Relaxed structures from a DFT study of these cases:
- tetrakis(dimethylamido)hafnium adsorbed on a full inhibitor layer of butylamine (bound by BuNH2 → C4H10N* + ½ H2; 6.1 per nm²) on bare Cu(111)
- the reaction [C4H10N]* + Hf(NMe2)4 → NMe2* + [C4H10N]Hf(NMe2)3 (Hf(NMe2)4 = tetrakis(dimethylamido)hafnium) at a full inhibitor layer of butylamine (bound by BuNH2 → C4H10N* + ½ H2; 6.1 per nm²) on bare Cu(111)
- the reaction Hf(NMe2)4 → Hf(NMe2)3* + NMe2* (Hf(NMe2)4 = tetrakis(dimethylamido)hafnium) at a full inhibitor layer of butylamine (bound by BuNH2 → C4H10N* + ½ H2; 6.1 per nm²) on bare Cu(111)
- the reaction Hf(NMe2)4 → C8H23HfN4* + H* (by C-H scission; Hf(NMe2)4 = tetrakis(dimethylamido)hafnium) at a full inhibitor layer of butylamine (bound by BuNH2 → C4H10N* + ½ H2; 6.1 per nm²) on bare Cu(111)
- tetrakis(dimethylamido)hafnium adsorbed on a full inhibitor layer of butylamine (bound by BuNH2 → C4H10N* + ½ H2; 6.1 per nm²), less one molecule per cell, on bare Cu(111)
- the reaction [C4H10N]* + Hf(NMe2)4 → NMe2* + [C4H10N]Hf(NMe2)3 (Hf(NMe2)4 = tetrakis(dimethylamido)hafnium) at a full inhibitor layer of butylamine (bound by BuNH2 → C4H10N* + ½ H2; 6.1 per nm²), less one molecule per cell, on bare Cu(111)
- the reaction Hf(NMe2)4 → C8H23HfN4* + H* (by C-H scission; Hf(NMe2)4 = tetrakis(dimethylamido)hafnium) at a full inhibitor layer of butylamine (bound by BuNH2 → C4H10N* + ½ H2; 6.1 per nm²), less one molecule per cell, on bare Cu(111)
- the reaction Hf(NMe2)4 → Hf(NMe2)3* + NMe2* (Hf(NMe2)4 = tetrakis(dimethylamido)hafnium) at a full inhibitor layer of butylamine (bound by BuNH2 → C4H10N* + ½ H2; 6.1 per nm²), less one molecule per cell, on bare Cu(111)

They can include metastable forms and reference structures, such as a clean host or a free molecule. Learned potentials proposed many of the starting structures, and made any amorphous part.

A slab (C32Cu108H80N8), relaxed in r2SCAN+rVV10 with the first 54 atoms held:
228
Lattice="13.0813 0 0 -6.5407 11.3288 0 0 0 27.5" pbc="T T F"
Cu 2.907 0 6
Cu 7.267 0 6
Cu 11.628 0 6
Cu 0.727 1.259 6
Cu 5.087 1.259 6
Cu 9.448 1.259 6
Cu -1.454 2.518 6
Cu 2.907 2.518 6
Cu 7.267 2.518 6
Cu 0.727 3.776 6
Cu 5.087 3.776 6
Cu 9.448 3.776 6
Cu -1.454 5.035 6
Cu 2.907 5.035 6
Cu 7.267 5.035 6
Cu -3.634 6.294 6
Cu 0.727 6.294 6
Cu 5.087 6.294 6
Cu -1.454 7.553 6
Cu 2.907 7.553 6
Cu 7.267 7.553 6
Cu -3.634 8.811 6
Cu 0.727 8.811 6
Cu 5.087 8.811 6
Cu -5.814 10.07 6
Cu -1.453 10.07 6
Cu 2.907 10.07 6
Cu 1.454 0 8.055
Cu 5.814 0 8.055
Cu 10.174 0 8.055
Cu -0.727 1.259 8.055
Cu 3.634 1.259 8.055
Cu 7.994 1.259 8.055
Cu 1.454 2.518 8.055
Cu 5.814 2.518 8.055
Cu 10.174 2.518 8.055
Cu -0.727 3.776 8.055
Cu 3.634 3.776 8.055
Cu 7.994 3.776 8.055
Cu -2.907 5.035 8.055
Cu 1.454 5.035 8.055
Cu 5.814 5.035 8.055
Cu -0.727 6.294 8.055
Cu 3.634 6.294 8.055
Cu 7.994 6.294 8.055
Cu -2.907 7.553 8.055
Cu 1.454 7.553 8.055
Cu 5.814 7.553 8.055
Cu -5.087 8.811 8.055
Cu -0.727 8.811 8.055
Cu 3.634 8.811 8.055
Cu -2.907 10.07 8.055
Cu 1.454 10.07 8.055
Cu 5.814 10.07 8.055
Cu 4.328 0.019 10.123
Cu 8.698 0.01 10.141
Cu 13.048 0.022 10.123
Cu 2.165 1.237 10.077
Cu 6.532 1.233 10.081
Cu 10.889 1.237 10.081
Cu 0.03 2.51 10.126
Cu 4.393 2.502 10.121
Cu 8.756 2.499 10.123
Cu 2.153 3.792 10.122
Cu 6.516 3.792 10.122
Cu 10.879 3.797 10.123
Cu -0.005 5.025 10.101
Cu 4.347 5.009 10.078
Cu 8.709 5.01 10.076
Cu -2.154 6.278 10.119
Cu 2.198 6.262 10.111
Cu 6.574 6.275 10.124
Cu -0.036 7.552 10.11
Cu 4.36 7.564 10.081
Cu 8.691 7.573 10.12
Cu -2.197 8.787 10.078
Cu 2.175 8.802 10.056
Cu 6.523 8.791 10.082
Cu -4.335 10.056 10.12
Cu 0.009 10.075 10.081
Cu 4.381 10.056 10.142
Cu 2.899 2.512 11.997
Cu 7.265 2.491 11.998
Cu 11.622 2.509 12.007
Cu 5.078 6.286 11.996
Cu 9.446 6.284 11.995
Cu -1.456 10.059 11.996
Cu 7.247 10.055 11.998
Cu 0.764 6.36 12.075
Cu 2.906 7.565 12.107
Cu 0.738 8.817 12.107
Cu 2.865 9.998 12.065
Cu 2.918 0.016 12.232
Cu 11.634 0.007 12.239
Cu 0.728 1.286 12.242
Cu 5.093 1.277 12.238
Cu 9.45 1.261 12.239
Cu 0.745 3.81 12.243
Cu 5.107 3.791 12.239
Cu 9.47 3.788 12.237
Cu -1.435 5.069 12.232
Cu 2.913 5.074 12.247
Cu 7.276 5.052 12.236
Cu -1.423 7.579 12.245
Cu 7.278 7.566 12.238
Cu -3.632 8.834 12.237
Cu 5.066 8.813 12.265
Cu 0.737 11.311 12.264
N 10.481 0.522 13.781
N 1.791 0.577 13.773
N 6.131 0.589 13.787
N 3.97 4.346 13.775
N -0.361 4.423 13.779
N 8.331 4.357 13.773
N -2.584 8.132 13.774
N 6.165 8.122 13.787
H 3.5 3.538 14.169
H 7.869 3.548 14.174
H -0.832 3.636 14.214
H -3.038 7.315 14.168
H 5.696 7.32 14.193
H 3.479 11.033 14.175
H -5.22 11.099 14.17
H -0.87 11.112 14.195
H 1.198 5.496 14.735
H 3.37 1.522 14.826
H 12.041 1.487 14.846
H 7.715 1.556 14.807
H 10.506 2.367 14.825
H 3.947 6.179 14.845
H 8.41 6.201 14.812
H -0.369 6.295 14.785
H 7.734 9.071 14.848
H -2.489 9.963 14.832
H 6.206 9.969 14.83
C 2.278 1.393 14.898
C 6.626 1.417 14.898
C 10.948 1.359 14.899
H 1.829 2.398 14.857
H 6.168 2.418 14.858
C 4.414 5.182 14.903
C 8.815 5.18 14.894
C 0.119 5.311 14.855
H 5.504 5.333 14.852
H 9.914 5.263 14.857
C -2.088 8.939 14.901
H -0.99 9.018 14.861
C 6.639 8.959 14.902
C 1.937 0.747 16.232
C 6.316 0.775 16.241
C 10.58 0.756 16.246
C 4.059 4.54 16.234
C 8.405 4.584 16.231
C -0.15 4.71 16.223
C -2.497 8.327 16.231
C 6.262 8.346 16.241
H 0.848 0.608 16.282
H 5.232 0.603 16.299
H 9.491 0.612 16.28
H 4.539 3.554 16.285
H 8.779 3.553 16.278
H 0.337 3.726 16.282
H 2.977 4.353 16.252
H -1.229 4.518 16.316
H 7.309 4.513 16.261
H -2.137 7.291 16.261
H 6.673 7.328 16.28
H 5.169 8.238 16.28
H -3.593 8.269 16.266
H -4.167 11.068 16.253
H 0.244 11.111 16.271
H 4.483 11.083 16.32
H 10.603 2.61 17.338
H 1.388 5.759 17.301
H -0.165 6.563 17.311
C 2.405 1.531 17.45
C 6.763 1.588 17.447
C 11.019 1.6 17.437
H -0.973 1.725 17.412
H 3.491 1.671 17.398
H 7.841 1.769 17.384
H 1.973 2.537 17.42
H 6.294 2.579 17.414
H -3.088 5.428 17.408
C 8.899 5.357 17.445
C 0.31 5.578 17.385
H 5.525 5.581 17.412
H 3.948 6.336 17.408
H 8.536 6.389 17.393
H -0.888 9.122 17.414
H -5.256 9.267 17.395
H -2.328 10.114 17.417
H 6.311 10.138 17.431
C 4.452 5.364 17.451
C -1.983 9.075 17.453
C 6.74 9.13 17.455
C -0.009 4.951 18.736
C 2.037 0.856 18.765
C 6.437 0.909 18.77
H 9.507 0.904 18.828
C 10.594 1 18.771
H 4.631 3.707 18.842
H 0.469 3.972 18.836
H 3.045 4.477 18.847
C 4.118 4.67 18.766
H 7.381 4.664 18.833
C 8.471 4.726 18.762
H -2.058 7.405 18.836
H 6.823 7.452 18.831
H -3.515 8.396 18.835
C -2.424 8.433 18.762
C 6.382 8.452 18.771
H -4.062 11.187 18.833
H 0.376 11.257 18.834
H 11.017 0 18.905
H 0.953 0.741 18.856
H 5.359 0.754 18.877
H 8.862 3.709 18.857
H -1.086 4.799 18.852
H 5.3 8.337 18.872
H 2.386 1.435 19.623
H 6.776 1.503 19.621
H 10.919 1.618 19.611
H 4.415 5.275 19.625
H 8.828 5.304 19.618
H 0.332 5.575 19.565
H -2.049 8.985 19.626
H 6.741 9.025 19.629

A slab (C40Cu108H104HfN12, net moment 0.9 μB), relaxed in r2SCAN+rVV10 with the first 54 atoms held:
265
Lattice="13.0813 0 0 -6.5407 11.3288 0 0 0 32.5" pbc="T T F"
Cu 2.907 0 6
Cu 7.267 0 6
Cu 11.628 0 6
Cu 0.727 1.259 6
Cu 5.087 1.259 6
Cu 9.448 1.259 6
Cu -1.454 2.518 6
Cu 2.907 2.518 6
Cu 7.267 2.518 6
Cu 0.727 3.776 6
Cu 5.087 3.776 6
Cu 9.448 3.776 6
Cu -1.454 5.035 6
Cu 2.907 5.035 6
Cu 7.267 5.035 6
Cu -3.634 6.294 6
Cu 0.727 6.294 6
Cu 5.087 6.294 6
Cu -1.454 7.553 6
Cu 2.907 7.553 6
Cu 7.267 7.553 6
Cu -3.634 8.811 6
Cu 0.727 8.811 6
Cu 5.087 8.811 6
Cu -5.814 10.07 6
Cu -1.453 10.07 6
Cu 2.907 10.07 6
Cu 1.454 0 8.056
Cu 5.814 0 8.056
Cu 10.174 0 8.056
Cu -0.727 1.259 8.056
Cu 3.634 1.259 8.056
Cu 7.994 1.259 8.056
Cu 1.454 2.518 8.056
Cu 5.814 2.518 8.056
Cu 10.174 2.518 8.056
Cu -0.727 3.776 8.056
Cu 3.634 3.776 8.056
Cu 7.994 3.776 8.056
Cu -2.907 5.035 8.056
Cu 1.454 5.035 8.056
Cu 5.814 5.035 8.056
Cu -0.727 6.294 8.056
Cu 3.634 6.294 8.056
Cu 7.994 6.294 8.056
Cu -2.907 7.553 8.056
Cu 1.454 7.553 8.056
Cu 5.814 7.553 8.056
Cu -5.087 8.811 8.056
Cu -0.727 8.811 8.056
Cu 3.634 8.811 8.056
Cu -2.907 10.07 8.056
Cu 1.454 10.07 8.056
Cu 5.814 10.07 8.056
Cu 2.175 8.801 10.033
Cu 4.327 0.021 10.124
Cu 13.045 0.02 10.124
Cu 2.164 1.235 10.076
Cu 6.532 1.231 10.079
Cu 10.888 1.235 10.081
Cu 0.032 2.509 10.12
Cu 4.393 2.502 10.123
Cu 8.756 2.494 10.121
Cu 2.155 3.793 10.116
Cu 6.516 3.792 10.123
Cu 10.877 3.798 10.116
Cu -0.006 5.023 10.088
Cu 4.348 5.008 10.076
Cu 8.707 5.008 10.075
Cu -2.155 6.283 10.111
Cu 2.204 6.274 10.122
Cu 6.575 6.275 10.124
Cu -0.028 7.563 10.121
Cu 4.35 7.57 10.096
Cu 8.689 7.573 10.121
Cu -2.198 8.788 10.075
Cu 6.522 8.79 10.08
Cu -4.335 10.057 10.121
Cu 0.02 10.068 10.095
Cu 8.702 0 10.153
Cu 4.372 10.055 10.155
Cu 2.896 2.512 11.993
Cu 7.264 2.495 11.997
Cu 11.623 2.51 11.997
Cu 5.076 6.286 11.995
Cu 9.446 6.283 11.99
Cu -1.455 10.059 11.994
Cu 7.251 10.055 11.998
Cu 0.752 6.335 12.058
Cu 2.867 9.997 12.094
Cu 2.913 0.014 12.24
Cu 0.722 1.287 12.233
Cu 5.084 1.282 12.242
Cu 9.454 1.254 12.243
Cu 0.749 3.806 12.231
Cu 5.108 3.795 12.239
Cu 9.471 3.782 12.225
Cu -1.442 5.076 12.209
Cu 2.916 5.069 12.247
Cu 7.278 5.051 12.245
Cu -1.423 7.586 12.242
Cu 2.905 7.565 12.157
Cu 7.285 7.555 12.245
Cu -3.634 8.83 12.234
Cu 0.742 8.815 12.157
Cu 7.263 0.006 12.253
Cu 11.626 0.004 12.251
Cu 5.1 8.814 12.254
H 2.182 8.808 13.144
N -0.354 4.456 13.75
N 1.77 0.579 13.774
N 6.131 0.597 13.789
N 10.492 0.553 13.806
N 3.973 4.343 13.781
N 8.342 4.338 13.773
N -2.585 8.133 13.774
N 6.171 8.114 13.794
H 3.519 3.523 14.17
H 7.885 3.525 14.169
H -0.841 3.681 14.188
H -3.019 7.306 14.167
H 5.655 7.334 14.184
H -5.265 11.114 14.168
H -0.864 11.111 14.187
H 3.485 11.089 14.239
H 1.185 5.578 14.681
H 3.346 1.51 14.841
H 7.718 1.541 14.828
H 12.063 1.604 14.757
H 1.819 2.408 14.846
H 10.503 2.438 14.774
C 0.118 5.35 14.823
H 3.951 6.181 14.835
H 8.491 6.174 14.812
H -0.411 6.315 14.786
H 7.707 9.161 14.793
H -2.52 9.979 14.804
C 2.251 1.396 14.899
C 6.626 1.411 14.909
C 10.978 1.447 14.869
H 6.177 2.417 14.873
C 8.858 5.139 14.893
C 4.405 5.18 14.911
H 9.96 5.185 14.858
H 5.498 5.319 14.884
C 6.636 8.936 14.92
C -2.118 8.958 14.899
H -1.019 9.041 14.886
H 6.104 9.901 14.943
C 1.887 0.763 16.233
C 6.298 0.763 16.245
H 0.441 3.75 16.206
H 2.928 4.373 16.228
C 4.011 4.555 16.24
C 8.427 4.557 16.23
C -0.105 4.703 16.176
H 6.989 7.272 16.221
C 6.429 8.217 16.245
H -3.647 8.276 16.233
C -2.553 8.367 16.231
H 0.795 0.641 16.279
H 5.214 0.587 16.283
C 10.705 0.912 16.268
H 8.711 3.497 16.253
H 4.487 3.568 16.318
H -1.169 4.444 16.255
H 7.33 4.579 16.29
H -2.161 7.343 16.299
H 5.369 7.94 16.325
H -4.233 11.078 16.258
H 0.23 11.101 16.283
H 9.628 0.716 16.369
H 4.669 11.272 16.387
H -0.855 2.088 17.228
H 10.649 2.837 17.207
H 1.353 5.81 17.311
H -0.243 6.518 17.311
C 2.364 1.543 17.449
H 3.454 1.652 17.406
H 7.803 1.723 17.445
C 11.159 1.879 17.355
H 1.963 2.562 17.406
H 6.279 2.578 17.4
H -2.966 5.224 17.381
C 9.021 5.265 17.439
C 0.288 5.56 17.365
H 5.442 5.615 17.449
H 8.766 6.329 17.398
H 3.859 6.365 17.384
C -2.092 9.167 17.441
H -1.007 9.302 17.395
H -5.226 9.391 17.354
H -2.519 10.175 17.397
C 6.717 1.575 17.462
C 4.368 5.396 17.458
C 6.831 9.021 17.474
H 6.201 9.916 17.546
H 1.265 8.456 17.649
H 3.749 8.563 18.05
H 3.106 10.214 18.028
C -0.018 4.882 18.694
H 7.418 7.363 18.745
C 1.183 8.517 18.729
C 3.376 9.378 18.682
H 0.876 0.803 18.842
H 5.23 0.772 18.824
C 1.964 0.894 18.767
C 6.313 0.917 18.775
C 10.907 1.395 18.775
H 8.842 3.62 18.843
H 0.483 3.912 18.768
H 2.918 4.517 18.812
H -1.092 4.7 18.805
C 3.991 4.726 18.773
C 8.554 4.672 18.762
H -2.05 7.502 18.832
C 6.733 8.214 18.761
C -2.465 8.513 18.765
H 9.851 1.15 18.929
H 4.517 3.774 18.896
H 7.464 4.72 18.85
H 5.727 7.812 18.9
H -3.548 8.428 18.878
H -4.157 11.217 18.857
H 0.24 11.26 18.879
H 11.486 0.496 18.997
H 0.279 8.191 19.222
H 4.192 9.709 19.328
H 11.185 2.158 19.507
H 0.31 5.492 19.538
N 2.233 8.949 19.472
H 2.31 1.478 19.623
H 6.607 1.529 19.631
H 8.983 5.203 19.615
H 4.235 5.359 19.629
H 6.979 8.821 19.636
H -2.083 9.089 19.613
H 9.072 1.274 21.128
H -0.913 7.278 21.248
H 5.082 8.571 21.233
H 7.719 0.153 21.277
H 5.264 6.816 21.262
H 0.752 6.712 21.425
Hf 2.279 8.977 21.574
C 8.605 0.539 21.798
C -0.045 7.284 21.923
C 4.935 7.681 21.856
H 11.285 0.606 22.12
N 2.971 10.788 22.14
N 0.403 8.631 22.223
N 3.553 7.567 22.277
H -1.514 9.519 22.256
H 3.57 5.471 22.56
H 8.251 1.076 22.691
H 5.616 7.772 22.715
H -0.319 6.729 22.831
C 4.179 11.255 22.776
C -0.613 9.421 22.879
H 4.826 10.414 23.031
C 3.332 6.4 23.1
H -0.239 10.424 23.093
H 2.291 6.347 23.422
H 10.503 0.475 23.703
H -0.922 8.968 23.831
H 3.96 6.421 24.002

A slab (C40Cu108H104HfN12), relaxed in r2SCAN+rVV10 with the first 54 atoms held:
265
Lattice="13.0813 0 0 -6.5407 11.3288 0 0 0 32.5" pbc="T T F"
Cu 2.907 0 6
Cu 7.267 0 6
Cu 11.628 0 6
Cu 0.727 1.259 6
Cu 5.087 1.259 6
Cu 9.448 1.259 6
Cu -1.454 2.518 6
Cu 2.907 2.518 6
Cu 7.267 2.518 6
Cu 0.727 3.776 6
Cu 5.087 3.776 6
Cu 9.448 3.776 6
Cu -1.454 5.035 6
Cu 2.907 5.035 6
Cu 7.267 5.035 6
Cu -3.634 6.294 6
Cu 0.727 6.294 6
Cu 5.087 6.294 6
Cu -1.454 7.553 6
Cu 2.907 7.553 6
Cu 7.267 7.553 6
Cu -3.634 8.811 6
Cu 0.727 8.811 6
Cu 5.087 8.811 6
Cu -5.814 10.07 6
Cu -1.453 10.07 6
Cu 2.907 10.07 6
Cu 1.454 0 8.056
Cu 5.814 0 8.056
Cu 10.174 0 8.056
Cu -0.727 1.259 8.056
Cu 3.634 1.259 8.056
Cu 7.994 1.259 8.056
Cu 1.454 2.518 8.056
Cu 5.814 2.518 8.056
Cu 10.174 2.518 8.056
Cu -0.727 3.776 8.056
Cu 3.634 3.776 8.056
Cu 7.994 3.776 8.056
Cu -2.907 5.035 8.056
Cu 1.454 5.035 8.056
Cu 5.814 5.035 8.056
Cu -0.727 6.294 8.056
Cu 3.634 6.294 8.056
Cu 7.994 6.294 8.056
Cu -2.907 7.553 8.056
Cu 1.454 7.553 8.056
Cu 5.814 7.553 8.056
Cu -5.087 8.811 8.056
Cu -0.727 8.811 8.056
Cu 3.634 8.811 8.056
Cu -2.907 10.07 8.056
Cu 1.454 10.07 8.056
Cu 5.814 10.07 8.056
Cu -0.001 0.015 10.082
Cu 4.323 0.018 10.119
Cu 2.162 1.239 10.084
Cu 6.53 1.235 10.084
Cu 10.892 1.252 10.07
Cu 4.383 2.506 10.118
Cu 8.739 2.512 10.097
Cu 2.146 3.793 10.121
Cu 6.511 3.791 10.127
Cu -0.003 5.026 10.101
Cu 4.346 5.009 10.08
Cu 8.713 5.005 10.085
Cu -2.155 6.274 10.118
Cu 2.199 6.27 10.111
Cu 6.576 6.271 10.125
Cu -0.035 7.556 10.11
Cu 4.363 7.557 10.08
Cu 8.695 7.567 10.122
Cu -2.197 8.786 10.08
Cu 2.177 8.809 10.067
Cu 6.526 8.786 10.083
Cu 4.369 10.042 10.122
Cu -4.333 10.051 10.127
Cu 0.004 10.076 10.082
Cu 2.148 11.326 10.129
Cu 0.014 2.51 10.162
Cu 10.889 3.783 10.154
Cu 2.88 2.511 12.002
Cu 7.26 2.495 12.004
Cu 5.08 6.291 11.999
Cu 9.447 6.272 12.004
Cu -1.456 10.061 11.999
Cu 7.248 10.054 12.002
Cu 9.45 1.232 12.144
Cu 11.586 2.451 12.115
Cu 0.769 6.372 12.07
Cu 2.914 7.591 12.105
Cu 0.754 8.836 12.102
Cu 2.905 10.059 12.112
Cu 5.09 11.323 12.085
Cu 2.91 0.008 12.244
Cu 5.073 1.284 12.213
Cu 0.736 3.808 12.25
Cu 5.091 3.794 12.244
Cu -1.432 5.072 12.223
Cu 2.91 5.089 12.236
Cu -1.417 7.586 12.241
Cu 7.283 7.557 12.234
Cu -3.628 8.825 12.249
Cu 0.711 1.269 12.263
Cu 9.473 3.765 12.25
Cu 7.276 5.041 12.251
Cu 5.071 8.832 12.269
Cu 0.73 11.321 12.274
N 1.79 0.553 13.784
N 6.078 0.6 13.761
N 3.938 4.344 13.766
N 8.333 4.339 13.773
N -0.325 4.518 13.767
N -2.574 8.115 13.775
N 6.165 8.098 13.77
H 9.46 0.569 13.896
H 7.905 3.512 14.175
H 3.435 3.555 14.159
H -0.81 3.763 14.244
H -3.018 7.292 14.17
H 5.672 7.307 14.17
H -5.249 11.093 14.184
H -0.934 11.132 14.176
H 11.271 2.061 14.389
H 1.247 5.66 14.616
H -0.336 6.424 14.714
H 3.872 10.649 14.72
H 3.335 1.586 14.796
H 7.615 1.632 14.798
H 6.039 2.438 14.823
H 5.473 5.344 14.824
C 0.18 5.455 14.791
H 8.446 6.175 14.82
H 7.719 9.072 14.83
H -2.458 9.943 14.835
C 2.26 1.38 14.912
C 6.534 1.456 14.874
H 1.739 2.351 14.912
C 8.831 5.147 14.905
C 4.387 5.175 14.899
H 9.931 5.205 14.874
H 3.901 6.163 14.865
C -2.067 8.917 14.906
C 6.629 8.924 14.899
H -0.969 8.984 14.864
H 6.163 9.92 14.86
C 9.678 0.106 15
H 12.127 0.783 15.234
H 2.183 10.98 15.278
C 11.374 1.573 15.421
N 10.117 1.097 15.84
H -1.292 2.315 16.109
C 2.014 0.685 16.243
C 6.24 0.804 16.213
H 0.487 3.914 16.243
C 4.075 4.511 16.23
H 7.293 4.485 16.229
C 8.391 4.542 16.228
C -0.012 4.892 16.186
H 5.208 8.052 16.229
C -2.48 8.315 16.24
C 6.284 8.267 16.223
H 0.109 11.114 16.201
H 0.949 0.432 16.307
H 5.152 0.694 16.322
H 4.58 3.536 16.265
H 8.759 3.508 16.275
H 2.998 4.301 16.272
H -1.082 4.697 16.342
H -2.148 7.268 16.268
H 6.794 7.295 16.273
H -3.577 8.289 16.291
H -3.984 11.059 16.251
H 1.572 5.977 17.166
H 7.901 1.644 17.267
C 0.501 5.783 17.306
H 0.009 6.761 17.254
H 3.145 8.498 17.26
H 1.578 9.321 17.268
H 3.073 10.266 17.344
C 6.818 1.555 17.403
H 1.898 2.483 17.409
H 6.42 2.576 17.422
C 4.481 5.34 17.439
H 5.546 5.583 17.37
H 3.955 6.302 17.41
H 8.602 6.364 17.367
H -0.834 9.082 17.393
H -5.389 9.376 17.416
H 6.066 10.031 17.435
H -2.258 10.094 17.434
C 2.395 1.508 17.466
H 3.471 1.718 17.457
C 8.855 5.302 17.463
H 9.95 5.261 17.525
C -1.929 9.05 17.455
C 6.634 9.092 17.453
C 2.594 9.347 17.698
H 10.32 1.023 18.036
C 6.526 0.859 18.722
H 0.739 4.163 18.72
C 8.245 4.745 18.744
H 7.16 4.876 18.749
C 0.251 5.14 18.661
C 6.35 8.345 18.748
H 0.395 11.173 18.716
H 0.931 0.625 18.796
C 2.007 0.818 18.767
H 10.555 3.176 18.755
H 4.737 3.692 18.829
H 8.443 3.675 18.84
C 4.197 4.641 18.761
H -0.817 4.971 18.812
H -1.993 7.373 18.832
H 6.918 7.411 18.794
H 5.287 8.098 18.835
C -2.349 8.406 18.77
H 5.45 0.777 18.91
H 3.131 4.423 18.869
H -3.438 8.384 18.868
H -4.026 11.183 18.872
N 10.412 1.089 19.055
N 2.575 9.293 19.142
H 2.493 7.184 19.3
H 0.919 7.996 19.296
H -1.062 2.428 19.366
C 10.92 2.396 19.438
H 0.616 5.745 19.491
H 2.264 1.426 19.638
H 6.978 1.389 19.564
H 8.644 5.244 19.631
H 4.499 5.258 19.611
C 1.962 8.088 19.64
H 6.61 8.948 19.618
H -1.946 8.95 19.627
Hf 3.357 10.829 20.224
H -2.086 4.832 20.681
H 1.948 8.079 20.733
H 0.389 10.258 20.796
H -0.33 0.663 20.885
C 10.493 2.745 20.86
H 9.399 2.797 20.882
H 0.099 3.531 20.98
H -5.958 10.504 21.17
N 5.013 10.321 21.297
C -1.978 4.027 21.418
H 10.769 1.915 21.526
C 6.231 11.074 21.477
C 0.637 10.758 21.734
H 6.514 0.304 21.828
C -0.513 3.873 21.816
H 5.822 8.421 21.788
N 2.039 11.12 21.776
H 4.066 8.564 21.953
C 5.009 9.105 22.08
H -0.092 4.817 22.168
H 10.53 4.344 22.294
H 12.924 0.027 22.532
H -0.411 3.141 22.62
H 0.381 10.072 22.557
C 8.919 0.373 23.057
H 9.998 0.526 23.139
H 8.426 1.345 23.219
H 5.126 9.312 23.155
H 2.073 11.044 23.885
